Relaxed surfaces of TiNi3 (P63/mmc)

Miller indices refer to the conventional cell with roughly a = 5.1 Å, c = 4.1 Å. A slab's termination, or an adsorbate's site, needn't be the most stable one. Unless it was free, the lattice is the bulk crystal's, which may come from another functional.

A (0001) slab (18 Ni and 6 Ti atoms), relaxed in r2SCAN:
24
Lattice="5.0535 0 0 -2.5268 4.3765 0 0 0 25.0033" pbc="T T F"
Ni 1.285 0.742 7.398
Ni 3.768 0.742 7.398
Ti 0 2.918 7.436
Ni 2.527 2.892 7.398
Ni 0 1.421 9.415
Ti 2.527 1.459 9.399
Ni -1.296 3.666 9.415
Ni 1.296 3.666 9.415
Ni 1.226 0.708 11.476
Ni 3.828 0.708 11.476
Ti 0 2.918 11.462
Ni 2.527 2.961 11.476
Ni 0 1.415 13.527
Ti 2.527 1.459 13.541
Ni -1.301 3.669 13.527
Ni 1.301 3.669 13.527
Ni 1.23 0.71 15.588
Ni 3.823 0.71 15.588
Ti 0 2.918 15.604
Ni 2.527 2.956 15.588
Ni 0 1.484 17.605
Ti 2.527 1.459 17.567
Ni -1.241 3.634 17.605
Ni 1.241 3.634 17.605

A (10-10) slab (18 Ni and 6 Ti atoms), relaxed in r2SCAN:
24
Lattice="4.1213 0 0 0 5.0535 0 0 0 26.4143" pbc="T T F"
Ni 1.03 1.295 7.409
Ni 1.03 3.759 7.409
Ni 3.091 2.527 7.983
Ti 3.091 0 8.169
Ti 1.03 2.527 9.502
Ni 1.03 0 9.609
Ni 3.091 1.232 10.319
Ni 3.091 3.821 10.319
Ni 1.03 1.229 11.725
Ni 1.03 3.824 11.725
Ni 3.091 0 12.437
Ti 3.091 2.527 12.487
Ti 1.03 0 13.927
Ni 1.03 2.527 13.977
Ni 3.091 1.298 14.69
Ni 3.091 3.756 14.69
Ni 1.03 1.294 16.095
Ni 1.03 3.759 16.095
Ni 3.091 2.527 16.805
Ti 3.091 0 16.913
Ti 1.03 2.527 18.246
Ni 1.03 0 18.431
Ni 3.091 1.232 19.006
Ni 3.091 3.821 19.006

A (20-21) slab (36 Ni and 12 Ti atoms), relaxed in r2SCAN:
48
Lattice="5.0535 0 0 2.5268 9.3325 0 0 0 24.7627" pbc="T T F"
Ni 2.527 0.533 7.467
Ti 5.054 0.506 7.489
Ni 3.755 5.154 7.466
Ni 6.352 5.154 7.466
Ni 1.301 2.658 7.671
Ni 3.753 2.658 7.671
Ti 5.054 7.293 7.729
Ni 2.527 7.3 7.797
Ni 2.527 4.131 9.298
Ti 5.054 4.099 9.284
Ni 3.759 8.751 9.326
Ni 6.348 8.751 9.326
Ti 2.527 1.643 9.599
Ni 3.764 6.283 9.64
Ni 6.343 6.283 9.64
Ni 5.054 1.553 9.676
Ni 2.527 7.759 11.213
Ni 1.226 3.062 11.268
Ni 3.827 3.062 11.268
Ti 5.054 7.728 11.273
Ni 1.229 0.577 11.55
Ni 3.824 0.577 11.55
Ti 2.527 5.231 11.596
Ni 5.054 5.213 11.619
Ni 5.054 2.067 13.144
Ti 2.527 2.05 13.166
Ni 3.824 6.703 13.212
Ni 6.283 6.703 13.212
Ni 1.226 4.218 13.495
Ni 3.827 4.218 13.495
Ti 2.527 8.884 13.49
Ni 5.054 8.853 13.55
Ni 1.289 0.997 15.123
Ni 3.764 0.997 15.123
Ni 5.054 5.727 15.087
Ti 2.527 5.637 15.163
Ni 3.821 7.862 15.437
Ni 6.286 7.862 15.437
Ni 2.527 3.149 15.465
Ti 5.054 3.181 15.478
Ti 2.527 9.32 17.034
Ni 5.054 9.313 16.965
Ni 1.301 4.622 17.092
Ni 3.753 4.622 17.092
Ni 1.299 2.127 17.297
Ni 3.755 2.127 17.297
Ni 2.527 6.747 17.296
Ti 5.054 6.774 17.273

A (10-13) slab (48 Ni and 16 Ti atoms), relaxed in r2SCAN:
64
Lattice="5.0535 0 0 2.5268 13.7611 0 0 0 24.9934" pbc="T T F"
Ni 2.527 2.4 7.525
Ti 5.054 2.458 7.575
Ni 3.771 7.958 7.937
Ni 6.336 7.958 7.937
Ni 1.277 0.395 8.067
Ni 3.777 0.395 8.067
Ni 2.527 5.904 8.465
Ti 5.054 5.968 8.532
Ni 2.527 12.064 8.728
Ti 5.054 12.06 8.736
Ni 1.299 3.86 9.051
Ni 3.755 3.86 9.051
Ni 3.787 10.014 9.282
Ni 6.32 10.014 9.282
Ti 2.527 1.702 9.774
Ni 5.054 1.668 9.792
Ti 2.527 7.885 10.02
Ni 5.054 7.984 9.981
Ni 3.76 13.387 10.417
Ni 6.347 13.387 10.417
Ni 1.289 5.775 10.65
Ni 3.764 5.775 10.65
Ni 5.054 11.234 11.059
Ti 2.527 11.275 11.062
Ti 5.054 3.713 11.285
Ni 2.527 3.753 11.287
Ni 3.828 9.223 11.737
Ni 6.279 9.223 11.737
Ni 1.225 1.608 11.963
Ni 3.828 1.608 11.963
Ni 2.527 7.063 12.406
Ti 5.054 7.118 12.405
Ni 2.527 13.342 12.588
Ti 5.054 13.288 12.589
Ni 1.302 5.037 13.031
Ni 3.752 5.037 13.031
Ni 3.828 11.182 13.256
Ni 6.279 11.182 13.256
Ti 2.527 2.931 13.708
Ni 5.054 2.891 13.707
Ti 2.527 9.13 13.931
Ni 5.054 9.172 13.934
Ni 1.238 0.869 14.343
Ni 3.816 0.869 14.343
Ni 1.293 7.019 14.576
Ni 3.76 7.019 14.576
Ni 5.054 12.421 15.013
Ti 2.527 12.52 14.974
Ti 5.054 4.942 15.22
Ni 2.527 4.977 15.202
Ni 3.787 10.392 15.711
Ni 6.32 10.392 15.711
Ni 1.228 2.784 15.943
Ni 3.826 2.784 15.943
Ni 2.527 8.341 16.266
Ti 5.054 8.346 16.257
Ti 2.527 0.676 16.461
Ni 5.054 0.741 16.529
Ni 1.25 6.249 16.926
Ni 3.803 6.249 16.926
Ni 3.771 12.447 17.056
Ni 6.336 12.447 17.056
Ti 2.527 4.187 17.418
Ni 5.054 4.245 17.468
